Relaxed structures: Pm-3m AuZn(100) on Fm-3m BaS(100)

2 cells of AuZn(100) on 1 of BaS(100), with [01-1] along [011]; the film is strained by +1.7% and +1.7% in the plane and −3.0% along its normal. The learned potential PET-MAD placed the film on the substrate, for up to three pairs of terminations. DFT then relaxed up to 6 Å on each side of the interface, with the rest of the substrate held and the rest of the film rigid, and the same atoms of each slab alone.

The interface (8 Au, 6 Ba, 6 S and 8 Zn atoms), relaxed in r2SCAN+rVV10:
28
Lattice="4.517 0 0 0 4.517 0 0 0 43.2" pbc="T T F"
S 0.002 0.002 7.087
Ba 2.262 2.259 7.08
Ba 0.004 0.004 10.22
S 2.26 2.264 10.212
S 0 0 13.429
Ba 2.259 2.259 13.429
Ba 0 0 16.623
S 2.259 2.259 16.623
S 0.021 0.001 19.824
Ba 2.275 2.259 19.819
Ba 4.512 0.003 23.015
S 2.348 2.263 22.972
Au 2.65 2.278 25.579
Au 0.927 0.021 25.963
Zn 3.157 0.019 27.129
Zn 0.351 2.28 27.078
Au 2.684 2.279 28.653
Au 0.687 0.023 28.846
Zn 2.914 0.021 30.204
Zn 0.499 2.281 30.203
Au 0.594 0.023 31.769
Au 2.852 2.281 31.769
Zn 2.851 0.022 33.231
Zn 0.593 2.281 33.231
Au 0.59 0.019 34.828
Au 2.848 2.277 34.828
Zn 2.848 0.02 36.1
Zn 0.589 2.278 36.1

The strained slab of Pm-3m AuZn(100) alone (8 Au and 8 Zn atoms), relaxed in r2SCAN+rVV10:
16
Lattice="4.517 0 0 0 4.517 0 0 0 24" pbc="T T F"
Au 2.86 2.526 6.907
Au 0.601 4.304 6.907
Zn 2.86 0.251 8.173
Zn 0.601 2.062 8.174
Au 2.86 2.371 9.853
Au 0.603 4.456 9.852
Zn 2.862 0.077 11.28
Zn 0.602 2.235 11.28
Au 0.603 0.028 12.835
Au 2.861 2.287 12.835
Zn 2.86 0.028 14.297
Zn 0.602 2.286 14.297
Au 0.599 0.025 15.894
Au 2.857 2.283 15.894
Zn 2.857 0.025 17.166
Zn 0.598 2.284 17.166

The interface (8 Au, 6 Ba, 6 S and 8 Zn atoms), relaxed in r2SCAN+rVV10:
28
Lattice="4.517 0 0 0 4.517 0 0 0 43.2" pbc="T T F"
S 0.002 0.002 7.164
Ba 2.262 2.259 7.157
Ba 0.004 0.004 10.298
S 2.26 2.264 10.289
S 0 0 13.506
Ba 2.259 2.259 13.506
Ba 0 0 16.7
S 2.259 2.259 16.7
S 0.01 0 19.899
Ba 2.268 2.255 19.888
S 2.28 2.3 23.026
Ba 0.019 4.463 23.086
Zn 2.295 2.41 25.454
Zn 0.04 0.91 25.973
Au 2.299 0.196 26.8
Au 0.04 3.082 27.04
Zn 2.3 2.587 28.517
Zn 0.039 0.67 28.646
Au 2.298 0.419 30.027
Au 0.042 2.847 30.079
Zn 0.041 0.503 31.59
Zn 2.3 2.762 31.59
Au 2.3 0.502 33.082
Au 0.042 2.761 33.082
Zn 0.036 0.497 34.718
Zn 2.295 2.755 34.718
Au 2.292 0.492 36.067
Au 0.034 2.751 36.067

The strained slab of Pm-3m AuZn(100) alone (8 Au and 8 Zn atoms), relaxed in r2SCAN+rVV10:
16
Lattice="4.517 0 0 0 4.517 0 0 0 24" pbc="T T F"
Zn 0.311 0.517 6.838
Zn 2.026 2.768 6.837
Au 2.525 0.511 8.074
Au 4.325 2.774 8.066
Zn 0.175 0.519 9.689
Zn 2.169 2.775 9.689
Au 2.365 0.52 11.16
Au 4.499 2.778 11.158
Zn 0.045 0.522 12.684
Zn 2.303 2.78 12.684
Au 2.304 0.521 14.177
Au 0.045 2.78 14.177
Zn 0.04 0.515 15.813
Zn 2.298 2.774 15.813
Au 2.296 0.511 17.162
Au 0.037 2.769 17.162
